Relaxed structures from a DFT study of these cases:
- tricarbonyl(cycloheptatriene)molybdenum adsorbed on a full inhibitor layer of ethanol (bound by EtOH + OH* → C2H5O* + H2O; 5.4 per nm²) on amorphous Al2O3 with 7.2 OH per nm²
- the reaction [C2H5O]* + Mo(cht)(CO)3 → [C2H5O]Mo(cht)(CO)2* + CO (Mo(cht)(CO)3 = tricarbonyl(cycloheptatriene)molybdenum) at a full inhibitor layer of ethanol (bound by EtOH + OH* → C2H5O* + H2O; 5.4 per nm²) on amorphous Al2O3 with 7.2 OH per nm²
- the reaction Mo(cht)(CO)3 → Mo(cht)(CO)2* + CO (Mo(cht)(CO)3 = tricarbonyl(cycloheptatriene)molybdenum) at a full inhibitor layer of ethanol (bound by EtOH + OH* → C2H5O* + H2O; 5.4 per nm²) on amorphous Al2O3 with 7.2 OH per nm²
- tricarbonyl(cycloheptatriene)molybdenum adsorbed on a full inhibitor layer of ethanol (bound by EtOH + OH* → C2H5O* + H2O; 5.4 per nm²), less one molecule per cell, on amorphous Al2O3 with 7.2 OH per nm²
- the reaction [C2H5O]* + Mo(cht)(CO)3 → [C2H5O]Mo(cht)(CO)2* + CO (Mo(cht)(CO)3 = tricarbonyl(cycloheptatriene)molybdenum) at a full inhibitor layer of ethanol (bound by EtOH + OH* → C2H5O* + H2O; 5.4 per nm²), less one molecule per cell, on amorphous Al2O3 with 7.2 OH per nm²
- the reaction Mo(cht)(CO)3 → Mo(cht)(CO)2* + CO (Mo(cht)(CO)3 = tricarbonyl(cycloheptatriene)molybdenum) at a full inhibitor layer of ethanol (bound by EtOH + OH* → C2H5O* + H2O; 5.4 per nm²), less one molecule per cell, on amorphous Al2O3 with 7.2 OH per nm²

They can include metastable forms and reference structures, such as a clean host or a free molecule. Learned potentials proposed many of the starting structures, and made any amorphous part.

A slab (Al36C22H46MoO64), relaxed in r2SCAN+rVV10 with the first 52 atoms held:
169
Lattice="10.3634 0 0 -0.0736 10.699 0 0 0 32.5" pbc="T T F"
H 0.559 4.656 6
H 9.607 0.713 6.199
H 5.632 10.403 6.731
O 0.467 5.129 6.829
O 9.748 10.666 6.761
H 9.216 6.821 7.071
O 5.081 10.394 7.52
H 5.85 3.325 7.611
H 1.074 0.032 7.696
O 8.667 6.339 7.703
O 9.895 2.857 7.856
O 7.309 9.059 7.923
O 7.394 1.112 8.008
O 5.21 2.731 8.013
O 2.407 3.369 8.13
Al 9.449 4.684 8.081
Al 1.776 5.05 8.104
O 2.843 6.349 8.106
Al 8.641 10.293 8.097
O 1.708 0.529 8.281
Al 1.059 2.227 8.485
Al 5.694 1.061 8.626
O 7.882 4.029 8.639
O 9.609 8.793 8.656
Al 8.473 2.212 8.85
Al 5.698 9.097 8.78
Al 8.071 7.672 8.858
O 3.776 9.044 9.201
Al 3.864 3.176 9.336
O 0.419 4.942 9.326
O 9.387 0.712 9.424
Al 3.141 7.388 9.432
O 4.031 1.361 9.509
O 6.329 7.542 9.528
Al 2.936 10.63 9.5
O 5.972 10.427 9.972
Al 6.879 4.149 10.114
O 0.801 2.328 10.245
O 5.134 4.168 10.174
Al 10.305 8.272 10.16
O 1.593 7.613 10.329
O 9.011 7.104 10.36
O 7.605 2.534 10.503
O 2.728 4.054 10.619
Al 0.226 0.58 10.739
O 4.096 6.629 10.674
Al 0.954 4.024 10.781
O 1.936 10.629 10.955
O 7.274 5.504 11.122
Al 5.875 6.843 11.183
O 9.971 9.604 11.252
Al 4.009 4.947 11.604
Al 5.878 10.113 11.638
Al 8.897 5.927 11.704
O 10.086 4.571 11.965
Al 8.003 1.818 12.096
Al 2.002 7.271 12.084
O 9.716 1.295 12.204
O 6.373 8.453 12.202
O 4.378 10.553 12.487
O 6.862 0.552 12.591
O 2.491 5.639 12.594
O 5.225 5.974 12.621
O 4.512 3.578 12.737
O 0.297 7.433 12.676
Al 2.546 10.412 12.681
Al 10.113 9.145 12.904
O 2.745 8.542 13.064
O 7.598 3.124 13.173
O 2.282 1.469 13.29
O 8.643 5.941 13.516
O 0.9 10.252 13.534
Al 0.354 1.237 13.732
Al 3.523 2.548 13.726
Al 6.005 3.347 13.788
Al 9.728 4.365 13.857
Al 7.09 8.519 13.889
Al 5.392 0.238 14.014
O 8.838 8.611 13.955
Al 2.28 5.4 14.327
Al 5.121 6.171 14.322
O 0.13 2.875 14.35
O 5.053 1.913 14.454
Al 9.963 7.063 14.456
O 0.59 5.535 14.596
O 6.489 7.149 14.786
O 6.631 9.987 14.807
O 2.9 3.805 14.869
O 6.012 4.728 14.915
O 3.486 6.613 14.9
Al 2.841 8.388 14.936
O 3.913 10.002 14.89
O 9.43 0.794 14.987
Al 7.628 5.629 15.067
O 0.975 8.078 15.193
O 8.638 4.189 15.379
Al 8.058 0.018 15.744
Al 9.207 2.517 15.728
O 8.832 6.773 15.881
H 3.948 10.073 15.862
H 0.738 8.607 15.964
O 7.525 1.701 16.186
H 2.829 2.181 16.151
C 2.59 3.251 16.194
H 1.518 3.329 16.338
H 4.859 1.306 16.722
O 2.998 8.713 16.693
H 4.46 3.931 17.009
O 8.231 9.746 17.14
H 6.47 3.102 17.248
O 10.019 2.427 17.274
C 3.397 3.944 17.256
C 9.047 6.743 17.288
C 6.776 2.055 17.352
H 3.079 4.981 17.376
H 2.157 6.944 17.374
C 5.571 1.161 17.534
H 9.689 5.894 17.535
H 5.867 0.108 17.575
H 4.647 6.795 17.612
H 9.554 7.664 17.581
H 0.336 4.327 17.741
H 7.175 5.732 17.674
H 7.099 7.513 17.729
C 2.747 7.804 17.734
C 7.707 6.645 17.98
H 9.371 0.452 18.236
H 7.431 1.99 18.223
C 0.02 3.387 18.223
H 3.254 3.438 18.213
C 8.912 10.126 18.318
C 4.041 7.316 18.357
H 5.072 1.409 18.47
H 2.129 8.29 18.505
H 9.791 9.476 18.459
H 3.309 10.617 18.52
H 1.257 0.898 18.661
H 8.41 4.115 18.731
H 4.625 8.165 18.72
H 0.906 3.031 18.766
H 7.824 6.581 19.064
C 9.286 3.694 19.225
H 3.852 6.637 19.193
H 7.276 0.036 19.5
C 8.018 10.009 19.541
C 2.882 10.667 19.514
C 1.681 0.542 19.595
H 7.584 9.009 19.609
H 8.96 2.786 19.739
H 9.639 4.407 19.974
H 4.777 10.109 20.32
O 5.772 3.049 20.383
H 8.591 10.197 20.453
H 0.103 1.523 20.641
C 3.732 10.236 20.586
C 4.79 2.502 20.664
O 2.121 4.638 20.666
C 0.919 0.821 20.777
C 2.418 3.534 20.849
Mo 3.064 1.699 21.161
C 3.383 10.102 21.914
H 1.539 8.981 21.961
C 1.197 0.401 22.063
C 1.968 9.893 22.395
H 4.187 9.903 22.613
H 0.59 0.821 22.855
C 3.431 2.199 23.036
H 1.98 9.759 23.476
O 3.619 2.437 24.147

A slab (Al36C22H46MoO64), relaxed in r2SCAN+rVV10 with the first 52 atoms held:
169
Lattice="10.3634 0 0 -0.0736 10.699 0 0 0 32.5" pbc="T T F"
H 0.559 4.656 6
H 9.607 0.713 6.199
H 5.632 10.403 6.731
O 0.467 5.129 6.829
O 9.748 10.666 6.761
H 9.216 6.821 7.071
O 5.081 10.394 7.52
H 5.85 3.325 7.611
H 1.074 0.032 7.696
O 8.667 6.339 7.703
O 9.895 2.857 7.856
O 7.309 9.059 7.923
O 7.394 1.112 8.008
O 5.21 2.731 8.013
O 2.407 3.369 8.13
Al 9.449 4.684 8.081
Al 1.776 5.05 8.104
O 2.843 6.349 8.106
Al 8.641 10.293 8.097
O 1.708 0.529 8.281
Al 1.059 2.227 8.485
Al 5.694 1.061 8.626
O 7.882 4.029 8.639
O 9.609 8.793 8.656
Al 8.473 2.212 8.85
Al 5.698 9.097 8.78
Al 8.071 7.672 8.858
O 3.776 9.044 9.201
Al 3.864 3.176 9.336
O 0.419 4.942 9.326
O 9.387 0.712 9.424
Al 3.141 7.388 9.432
O 4.031 1.361 9.509
O 6.329 7.542 9.528
Al 2.936 10.63 9.5
O 5.972 10.427 9.972
Al 6.879 4.149 10.114
O 0.801 2.328 10.245
O 5.134 4.168 10.174
Al 10.305 8.272 10.16
O 1.593 7.613 10.329
O 9.011 7.104 10.36
O 7.605 2.534 10.503
O 2.728 4.054 10.619
Al 0.226 0.58 10.739
O 4.096 6.629 10.674
Al 0.954 4.024 10.781
O 1.936 10.629 10.955
O 7.274 5.504 11.122
Al 5.875 6.843 11.183
O 9.971 9.604 11.252
Al 4.009 4.947 11.604
Al 5.877 10.117 11.643
Al 8.895 5.925 11.7
O 10.085 4.572 11.964
Al 8.003 1.815 12.096
Al 2.003 7.277 12.084
O 9.72 1.303 12.2
O 6.371 8.455 12.206
O 4.381 10.556 12.504
O 6.872 0.542 12.599
O 2.485 5.64 12.584
O 5.23 5.969 12.616
O 0.302 7.446 12.681
Al 2.546 10.417 12.683
O 4.5 3.578 12.751
Al 10.113 9.154 12.906
O 2.751 8.547 13.062
O 7.584 3.121 13.163
O 2.288 1.474 13.292
O 8.646 5.951 13.507
O 0.899 10.262 13.531
Al 0.366 1.254 13.723
Al 3.519 2.552 13.757
Al 6 3.349 13.787
Al 9.738 4.372 13.852
Al 7.091 8.527 13.892
Al 5.383 0.237 14.036
O 8.839 8.618 13.963
Al 2.279 5.4 14.316
Al 5.128 6.169 14.316
O 0.154 2.891 14.353
O 5.056 1.915 14.476
Al 9.967 7.073 14.454
O 0.59 5.545 14.592
O 6.497 7.149 14.784
O 6.631 9.991 14.828
O 2.89 3.815 14.883
O 6.016 4.73 14.912
O 3.493 6.604 14.874
Al 2.853 8.376 14.931
O 3.893 10.011 14.915
O 9.432 0.827 14.967
Al 7.631 5.631 15.05
O 0.986 8.087 15.194
O 8.624 4.182 15.35
Al 8.095 0.004 15.73
Al 9.236 2.535 15.736
O 8.847 6.756 15.895
H 3.926 10.076 15.887
H 0.768 8.582 15.994
H 2.561 2.238 16.195
C 2.575 3.333 16.238
O 7.574 1.668 16.272
H 1.56 3.638 16.483
O 3.055 8.598 16.696
H 4.928 1.245 16.82
H 4.613 3.597 16.857
O 8.412 9.704 17.078
O 10.117 2.606 17.238
C 3.61 3.836 17.207
C 9.233 6.49 17.24
H 3.538 4.917 17.335
H 9.806 5.559 17.265
H 2.17 6.846 17.362
C 6.861 1.947 17.475
H 6.581 3.006 17.464
H 5.921 0.011 17.64
C 5.639 1.069 17.627
H 3.908 6.984 17.641
H 9.87 7.307 17.59
C 2.97 7.562 17.63
H 0.005 9.384 17.683
H 9.923 0.357 17.765
H 7.35 5.568 17.766
C 9.501 10.027 17.92
H 7.427 7.329 18.034
C 7.99 6.397 18.099
H 3.453 3.369 18.18
H 7.532 1.792 18.327
C 9.785 3.074 18.51
H 8.904 3.737 18.48
O 2.317 0.679 18.605
H 5.134 1.3 18.567
H 0.879 4.687 18.575
C 2.709 8.095 19.024
H 8.249 6.198 19.141
H 1.751 8.618 19.075
H 9.514 2.23 19.17
C 0.575 3.818 19.164
H 1.437 3.159 19.263
H 3.489 8.812 19.288
C 9.136 9.823 19.378
C 2.777 0.855 19.647
H 8.845 8.788 19.569
H 8.295 10.467 19.65
H 2.708 7.28 19.754
H 9.98 10.077 20.027
H 5.406 10.11 20.099
H 0.294 4.159 20.164
H 6.504 1.486 20.589
O 3.917 4.262 20.771
C 3.72 3.146 20.985
C 5.251 10.519 21.093
C 5.931 1.025 21.385
Mo 3.477 1.24 21.46
H 3.966 8.856 21.495
C 1.584 1.603 21.856
C 4.308 9.801 21.899
O 0.459 1.795 22.041
H 6.652 2.516 22.716
C 6.123 1.566 22.78
C 3.657 10.238 23.063
H 6.75 0.893 23.379
C 4.786 1.796 23.441
H 2.88 9.585 23.441
C 3.866 0.804 23.725
H 4.635 2.748 23.936
H 3.076 1.04 24.43

A slab (Al36C22H46MoO64), relaxed in r2SCAN+rVV10 with the first 52 atoms held:
169
Lattice="10.3634 0 0 -0.0736 10.699 0 0 0 32.5" pbc="T T F"
H 0.559 4.656 6
H 9.607 0.713 6.199
H 5.632 10.403 6.731
O 0.467 5.129 6.829
O 9.748 10.666 6.761
H 9.216 6.821 7.071
O 5.081 10.394 7.52
H 5.85 3.325 7.611
H 1.074 0.032 7.696
O 8.667 6.339 7.703
O 9.895 2.857 7.856
O 7.309 9.059 7.923
O 7.394 1.112 8.008
O 5.21 2.731 8.013
O 2.407 3.369 8.13
Al 9.449 4.684 8.081
Al 1.776 5.05 8.104
O 2.843 6.349 8.106
Al 8.641 10.293 8.097
O 1.708 0.529 8.281
Al 1.059 2.227 8.485
Al 5.694 1.061 8.626
O 7.882 4.029 8.639
O 9.609 8.793 8.656
Al 8.473 2.212 8.85
Al 5.698 9.097 8.78
Al 8.071 7.672 8.858
O 3.776 9.044 9.201
Al 3.864 3.176 9.336
O 0.419 4.942 9.326
O 9.387 0.712 9.424
Al 3.141 7.388 9.432
O 4.031 1.361 9.509
O 6.329 7.542 9.528
Al 2.936 10.63 9.5
O 5.972 10.427 9.972
Al 6.879 4.149 10.114
O 0.801 2.328 10.245
O 5.134 4.168 10.174
Al 10.305 8.272 10.16
O 1.593 7.613 10.329
O 9.011 7.104 10.36
O 7.605 2.534 10.503
O 2.728 4.054 10.619
Al 0.226 0.58 10.739
O 4.096 6.629 10.674
Al 0.954 4.024 10.781
O 1.936 10.629 10.955
O 7.274 5.504 11.122
Al 5.875 6.843 11.183
O 9.971 9.604 11.252
Al 4.009 4.947 11.604
Al 5.878 10.114 11.64
Al 8.897 5.924 11.701
O 10.086 4.569 11.965
Al 8.004 1.816 12.096
Al 2.003 7.275 12.084
O 9.719 1.3 12.202
O 6.371 8.454 12.205
O 4.381 10.557 12.494
O 6.867 0.546 12.594
O 2.49 5.641 12.592
O 5.227 5.973 12.62
O 4.502 3.578 12.746
O 0.299 7.438 12.677
Al 2.549 10.416 12.681
Al 10.115 9.149 12.904
O 2.747 8.546 13.063
O 7.588 3.122 13.165
O 2.289 1.472 13.296
O 8.643 5.941 13.508
O 0.901 10.258 13.531
Al 0.365 1.248 13.725
Al 3.522 2.553 13.752
Al 6.001 3.351 13.785
Al 9.734 4.365 13.856
Al 7.091 8.524 13.892
Al 5.397 0.241 14.023
O 8.839 8.612 13.956
Al 2.278 5.403 14.324
Al 5.122 6.174 14.32
O 0.151 2.884 14.354
O 5.059 1.916 14.468
Al 9.961 7.067 14.45
O 0.588 5.54 14.594
O 6.494 7.149 14.786
O 6.64 9.993 14.818
O 2.896 3.816 14.884
O 6.011 4.731 14.912
O 3.487 6.616 14.893
Al 2.841 8.389 14.935
O 3.917 10.001 14.899
O 9.439 0.814 14.976
Al 7.629 5.626 15.056
O 0.976 8.08 15.193
O 8.626 4.175 15.362
Al 9.236 2.522 15.739
Al 8.022 10.695 15.739
O 8.839 6.758 15.885
H 3.958 10.064 15.87
H 0.741 8.591 15.978
H 2.639 2.222 16.185
C 2.589 3.317 16.235
O 7.584 1.66 16.278
H 1.555 3.565 16.464
O 3.006 8.689 16.698
H 4.93 1.237 16.758
H 4.6 3.692 16.889
O 8.383 9.664 17.068
O 10.13 2.565 17.246
C 3.578 3.873 17.222
C 9.203 6.531 17.242
H 3.442 4.947 17.349
H 9.822 5.632 17.292
H 2.319 6.843 17.346
H 6.547 3.02 17.41
C 6.833 1.964 17.459
H 4.815 6.833 17.455
H 5.901 0.026 17.642
C 5.613 1.081 17.594
H 9.787 7.384 17.596
H 7.351 5.525 17.723
C 2.868 7.728 17.711
H 9.659 0.383 18.007
H 7.341 7.288 17.982
H 10.195 9.436 18.037
C 7.944 6.384 18.067
C 9.268 10.034 18.105
H 3.437 3.401 18.196
C 4.226 7.307 18.245
H 7.474 1.835 18.335
H 8.891 3.822 18.336
H 5.082 1.329 18.514
C 9.753 3.151 18.461
H 0.868 4.748 18.46
H 2.261 8.139 18.531
H 4.784 8.186 18.575
H 3.375 10.313 18.76
H 1.607 1.067 18.887
C 0.533 3.925 19.096
H 8.178 6.201 19.118
H 4.135 6.61 19.083
H 9.424 2.372 19.171
H 1.394 3.277 19.262
C 8.631 9.808 19.463
H 8.344 8.762 19.585
H 7.736 10.424 19.573
C 2.921 10.414 19.74
C 1.894 0.58 19.814
H 0.235 4.344 20.061
H 9.324 10.073 20.267
H 4.58 9.367 20.581
O 6.468 1.861 20.837
C 3.589 9.741 20.816
H 0.559 1.873 20.864
C 1.175 0.989 20.987
O 3.357 4.379 20.98
C 5.36 1.606 21.061
C 3.337 3.235 21.156
Mo 3.461 1.292 21.458
H 1.099 9.017 22.069
C 3.165 9.643 22.126
C 1.294 0.466 22.258
C 1.725 9.775 22.558
H 3.865 9.219 22.836
H 0.778 0.995 23.051
C 3.852 1.651 23.362
H 1.66 9.6 23.631
O 4.046 1.809 24.486

A slab (Al36C12H38O61), relaxed in r2SCAN+rVV10 with the first 52 atoms held:
147
Lattice="10.3634 0 0 -0.0736 10.699 0 0 0 27.5" pbc="T T F"
H 0.559 4.656 6
H 9.607 0.713 6.199
H 5.632 10.403 6.731
O 0.467 5.129 6.829
O 9.748 10.666 6.761
H 9.216 6.821 7.071
O 5.081 10.394 7.52
H 5.85 3.325 7.611
H 1.074 0.032 7.696
O 8.667 6.339 7.703
O 9.895 2.857 7.856
O 7.309 9.059 7.923
O 7.394 1.112 8.008
O 5.21 2.731 8.013
O 2.407 3.369 8.13
Al 9.449 4.684 8.081
Al 1.776 5.05 8.104
O 2.843 6.349 8.106
Al 8.641 10.293 8.097
O 1.708 0.529 8.281
Al 1.059 2.227 8.485
Al 5.694 1.061 8.626
O 7.882 4.029 8.639
O 9.609 8.793 8.656
Al 8.473 2.212 8.85
Al 5.698 9.097 8.78
Al 8.071 7.672 8.858
O 3.776 9.044 9.201
Al 3.864 3.176 9.336
O 0.419 4.942 9.326
O 9.387 0.712 9.424
Al 3.141 7.388 9.432
O 4.031 1.361 9.509
O 6.329 7.542 9.528
Al 2.936 10.63 9.5
O 5.972 10.427 9.972
Al 6.879 4.149 10.114
O 0.801 2.328 10.245
O 5.134 4.168 10.174
Al 10.305 8.272 10.16
O 1.593 7.613 10.329
O 9.011 7.104 10.36
O 7.605 2.534 10.503
O 2.728 4.054 10.619
Al 0.226 0.58 10.739
O 4.096 6.629 10.674
Al 0.954 4.024 10.781
O 1.936 10.629 10.955
O 7.274 5.504 11.122
Al 5.875 6.843 11.183
O 9.971 9.604 11.252
Al 4.009 4.947 11.604
Al 5.876 10.116 11.64
Al 8.897 5.924 11.702
O 10.086 4.568 11.965
Al 8 1.816 12.097
Al 2 7.28 12.08
O 9.717 1.302 12.2
O 6.37 8.453 12.205
O 4.378 10.56 12.49
O 6.864 0.547 12.597
O 2.489 5.647 12.582
O 5.227 5.972 12.621
O 0.297 7.437 12.674
Al 2.547 10.417 12.684
O 4.494 3.582 12.758
Al 10.111 9.148 12.905
O 2.745 8.546 13.061
O 7.581 3.122 13.166
O 2.283 1.472 13.299
O 8.643 5.939 13.509
O 0.897 10.256 13.533
Al 0.357 1.246 13.727
Al 3.515 2.551 13.76
Al 5.996 3.347 13.793
Al 9.735 4.36 13.853
Al 7.089 8.521 13.893
Al 5.388 0.241 14.024
O 8.837 8.604 13.959
Al 2.279 5.414 14.31
Al 5.127 6.172 14.322
O 0.15 2.881 14.361
Al 9.958 7.063 14.45
O 5.05 1.915 14.48
O 0.59 5.538 14.589
O 6.501 7.144 14.79
O 6.627 9.986 14.815
O 2.884 3.824 14.882
O 6.011 4.728 14.92
O 3.49 6.617 14.892
Al 2.839 8.391 14.931
O 3.9 10.015 14.888
O 9.419 0.814 14.961
Al 7.632 5.621 15.058
O 0.975 8.074 15.193
O 8.63 4.172 15.356
Al 9.219 2.517 15.743
Al 8.008 10.694 15.732
O 8.852 6.738 15.9
H 3.918 10.081 15.862
H 0.741 8.593 15.972
O 7.547 1.66 16.245
H 2.449 2.312 16.238
C 2.505 3.405 16.235
H 1.496 3.77 16.413
O 3.009 8.712 16.682
H 4.922 1.175 16.9
H 4.513 3.577 16.977
O 8.383 9.655 17.049
C 3.512 3.925 17.227
H 3.521 5.015 17.236
H 9.937 5.592 17.224
C 9.272 6.463 17.232
O 9.98 2.444 17.29
C 6.847 1.988 17.445
H 6.518 3.029 17.362
H 2.317 6.908 17.428
H 4.835 6.958 17.534
H 9.828 7.326 17.606
H 5.999 0.023 17.73
C 5.671 1.066 17.687
C 2.866 7.813 17.744
H 7.516 5.32 17.75
H 10.27 9.335 17.841
H 9.776 0.298 17.938
C 9.37 9.954 18.014
C 8.056 6.212 18.094
H 7.389 7.075 18.054
H 3.254 3.577 18.229
H 0.481 4.062 18.241
H 7.55 1.929 18.281
C 4.22 7.422 18.31
C 0.189 3.012 18.414
H 2.259 8.275 18.538
H 5.196 1.307 18.641
H 1.12 2.475 18.662
H 4.749 8.31 18.662
H 8.341 6.03 19.132
H 4.121 6.72 19.143
H 8.722 3.533 19.441
C 8.849 9.679 19.411
H 8.552 8.634 19.518
C 9.638 2.97 19.628
H 7.971 10.299 19.613
H 9.365 1.939 19.867
H 9.61 9.903 20.163
H 10.137 3.404 20.498

A slab (Al36C12H38O61), relaxed in r2SCAN+rVV10 with the first 52 atoms held:
147
Lattice="10.3634 0 0 -0.0736 10.699 0 0 0 27.5" pbc="T T F"
H 0.559 4.656 6
H 9.607 0.713 6.199
H 5.632 10.403 6.731
O 0.467 5.129 6.829
O 9.748 10.666 6.761
H 9.216 6.821 7.071
O 5.081 10.394 7.52
H 5.85 3.325 7.611
H 1.074 0.032 7.696
O 8.667 6.339 7.703
O 9.895 2.857 7.856
O 7.309 9.059 7.923
O 7.394 1.112 8.008
O 5.21 2.731 8.013
O 2.407 3.369 8.13
Al 9.449 4.684 8.081
Al 1.776 5.05 8.104
O 2.843 6.349 8.106
Al 8.641 10.293 8.097
O 1.708 0.529 8.281
Al 1.059 2.227 8.485
Al 5.694 1.061 8.626
O 7.882 4.029 8.639
O 9.609 8.793 8.656
Al 8.473 2.212 8.85
Al 5.698 9.097 8.78
Al 8.071 7.672 8.858
O 3.776 9.044 9.201
Al 3.864 3.176 9.336
O 0.419 4.942 9.326
O 9.387 0.712 9.424
Al 3.141 7.388 9.432
O 4.031 1.361 9.509
O 6.329 7.542 9.528
Al 2.936 10.63 9.5
O 5.972 10.427 9.972
Al 6.879 4.149 10.114
O 0.801 2.328 10.245
O 5.134 4.168 10.174
Al 10.305 8.272 10.16
O 1.593 7.613 10.329
O 9.011 7.104 10.36
O 7.605 2.534 10.503
O 2.728 4.054 10.619
Al 0.226 0.58 10.739
O 4.096 6.629 10.674
Al 0.954 4.024 10.781
O 1.936 10.629 10.955
O 7.274 5.504 11.122
Al 5.875 6.843 11.183
O 9.971 9.604 11.252
Al 4.009 4.947 11.604
Al 5.877 10.116 11.641
Al 8.896 5.924 11.699
O 10.083 4.568 11.96
Al 8 1.817 12.098
Al 2.002 7.289 12.078
O 9.718 1.301 12.202
O 6.369 8.455 12.209
O 4.384 10.563 12.499
O 6.87 0.541 12.602
O 2.484 5.654 12.567
O 5.234 5.962 12.617
O 0.298 7.443 12.669
Al 2.554 10.424 12.685
O 4.454 3.592 12.803
Al 10.114 9.151 12.903
O 2.754 8.552 13.058
O 7.565 3.122 13.162
O 2.295 1.474 13.338
O 8.643 5.94 13.505
O 0.905 10.257 13.52
Al 0.371 1.244 13.725
Al 3.502 2.563 13.848
Al 5.984 3.355 13.792
Al 9.741 4.371 13.848
Al 7.091 8.528 13.897
Al 5.4 0.243 14.027
O 8.84 8.611 13.957
O 0.15 2.885 14.336
Al 2.283 5.424 14.292
Al 5.131 6.172 14.317
Al 9.963 7.069 14.442
O 5.064 1.914 14.498
O 0.592 5.546 14.573
O 6.503 7.146 14.785
O 6.641 9.994 14.834
O 6.014 4.732 14.926
O 3.494 6.619 14.872
Al 2.852 8.388 14.929
O 3.922 10.005 14.905
O 9.455 0.803 14.972
O 2.89 3.868 14.951
Al 7.636 5.623 15.055
O 0.984 8.081 15.178
O 8.637 4.171 15.36
Al 9.24 2.512 15.723
Al 8.041 10.683 15.741
O 8.855 6.745 15.887
H 3.95 10.06 15.878
H 0.74 8.608 15.95
O 7.61 1.658 16.25
H 1.481 3.23 16.347
C 2.423 3.772 16.346
H 2.238 4.8 16.68
O 3.039 8.658 16.686
H 5.683 1.857 16.879
H 3.605 2.083 16.951
O 8.452 9.639 17.049
C 6.682 2.109 17.232
O 10.138 2.45 17.219
C 3.451 3.129 17.227
H 4.403 3.657 17.178
H 9.902 5.586 17.226
C 9.271 6.478 17.223
H 6.746 3.202 17.267
H 4.566 6.551 17.416
H 2.09 6.944 17.353
H 0.098 9.375 17.507
H 9.861 7.326 17.577
H 7.455 5.433 17.744
C 2.78 7.732 17.703
H 9.913 0.279 17.834
C 9.567 9.917 17.872
C 8.046 6.293 18.089
H 7.426 7.19 18.052
C 4.056 7.089 18.22
H 3.087 3.148 18.256
H 0.526 4.062 18.26
C 10.193 3.213 18.381
H 2.265 8.237 18.534
H 6.832 0.418 18.557
C 6.923 1.504 18.597
H 9.215 3.665 18.618
H 4.738 7.854 18.596
H 7.919 1.75 18.965
H 3.842 6.384 19.028
H 8.322 6.089 19.126
H 1.254 1.904 19.332
H 6.185 1.889 19.305
C 9.32 9.5 19.309
H 9.103 8.434 19.383
C 0.3 2.383 19.565
H 8.471 10.044 19.727
H 9.95 1.594 19.805
H 10.201 9.715 19.92
H 0.43 3.011 20.45
